Relaxed crystal structures

Mg2HgI6 (P-1), relaxed in HSE06:
{"group": "P-1", "cell": {"a": 7.187, "b": 4.265, "c": 15.072, "alpha": 97.06, "beta": 89.16, "gamma": 89.95}, "sites": [["Mg", "1a", 0, 0, 0], ["Mg", "1e", 0.5, 0.5, 0], ["Hg", "1g", 0, 0.5, 0.5], ["I", "2i", 0.3301, 0.0479, 0.1102], ["I", "2i", 0.8298, 0.5477, 0.11], ["I", "2i", 0.8175, 0.2017, 0.6143]]}

Mg3HgS2Cl4 (C2/m), relaxed in HSE06:
{"group": "C2/m", "cell": {"a": 6.465, "b": 11.254, "c": 7.587, "beta": 108.69}, "sites": [["Mg", "2a", 0, 0, 0], ["Mg", "4g", 0, 0.3286, 0], ["Hg", "2d", 0.5, 0, 0.5], ["S", "4i", 0.4027, 0, 0.1792], ["Cl", "8j", 0.4067, 0.3323, 0.1902]]}

Mg3HgS2Cl4 (C2/m), relaxed in r2SCAN:
{"group": "C2/m", "cell": {"a": 6.416, "b": 11.261, "c": 7.683, "beta": 112.66}, "sites": [["Mg", "2a", 0, 0, 0], ["Mg", "4g", 0, 0.3272, 0], ["Hg", "2d", 0.5, 0, 0.5], ["S", "4i", 0.4199, 0, 0.1796], ["Cl", "8j", 0.4267, 0.3318, 0.1958]]}

Mg3HgS2Br4 (C2/m), relaxed in HSE06:
{"group": "C2/m", "cell": {"a": 6.702, "b": 11.644, "c": 7.567, "beta": 109.73}, "sites": [["Mg", "2a", 0, 0, 0], ["Mg", "4g", 0, 0.3344, 0], ["Hg", "2d", 0.5, 0, 0.5], ["S", "4i", 0.3974, 0, 0.1749], ["Br", "8j", 0.4169, 0.3313, 0.213]]}

Mg2HgS2Br2 (C2/m), relaxed in HSE06:
{"group": "C2/m", "cell": {"a": 14.612, "b": 3.905, "c": 6.73, "beta": 102.14}, "sites": [["Hg", "2a", 0, 0, 0], ["Mg", "4i", 0.2515, 0, 0.7526], ["S", "4i", 0.1615, 0, 0.0441], ["Br", "4i", 0.6442, 0, 0.5321]]}

Mg3HgO2F4 (C2/m), relaxed in HSE06:
{"group": "C2/m", "cell": {"a": 5.307, "b": 9.206, "c": 6.292, "beta": 107.38}, "sites": [["Mg", "2a", 0, 0, 0], ["Mg", "4g", 0, 0.3364, 0], ["Hg", "2d", 0.5, 0, 0.5], ["O", "4i", 0.3925, 0, 0.173], ["F", "8j", 0.3922, 0.3319, 0.1617]]}

MgF2 (P-3m1), relaxed in HSE06:
{"group": "P-3m1", "cell": {"a": 3.075, "c": 5.175}, "sites": [["Mg", "1a", 0, 0, 0], ["F", "2d", "1/3", "2/3", 0.1792]]}

Mg3HgO2F4 (C2/m), relaxed in r2SCAN:
{"group": "C2/m", "cell": {"a": 5.287, "b": 9.171, "c": 6.284, "beta": 107.53}, "sites": [["Mg", "2a", 0, 0, 0], ["Mg", "4g", 0, 0.3356, 0], ["Hg", "2d", 0.5, 0, 0.5], ["O", "4i", 0.3928, 0, 0.1717], ["F", "8j", 0.3935, 0.3318, 0.1633]]}

Mg3HgO2F4 (Ibca), relaxed in HSE06:
{"group": "Ibca", "cell": {"a": 10.02, "b": 9.852, "c": 10.053}, "sites": [["Hg", "8b", 0.25, 0.25, 0.25], ["Mg", "8c", 0.4672, 0, 0.25], ["Mg", "8d", 0.25, 0.4714, 0], ["Mg", "8e", 0, 0.25, 0.5218], ["O", "16f", 0.378, 0.1394, 0.363], ["F", "16f", 0.393, 0.4343, 0.1322], ["F", "16f", 0.1299, 0.372, 0.4442]]}

Mg3HgO2F4 (Cmcm), relaxed in HSE06:
{"group": "Cmcm", "cell": {"a": 9.206, "b": 5.307, "c": 12.013}, "sites": [["Mg", "4a", 0, 0, 0], ["Mg", "8e", 0.3364, 0, 0], ["Hg", "4c", 0, 0.3296, 0.25], ["O", "8f", 0, 0.3312, 0.0865], ["F", "16h", 0.3319, 0.3347, 0.0808]]}
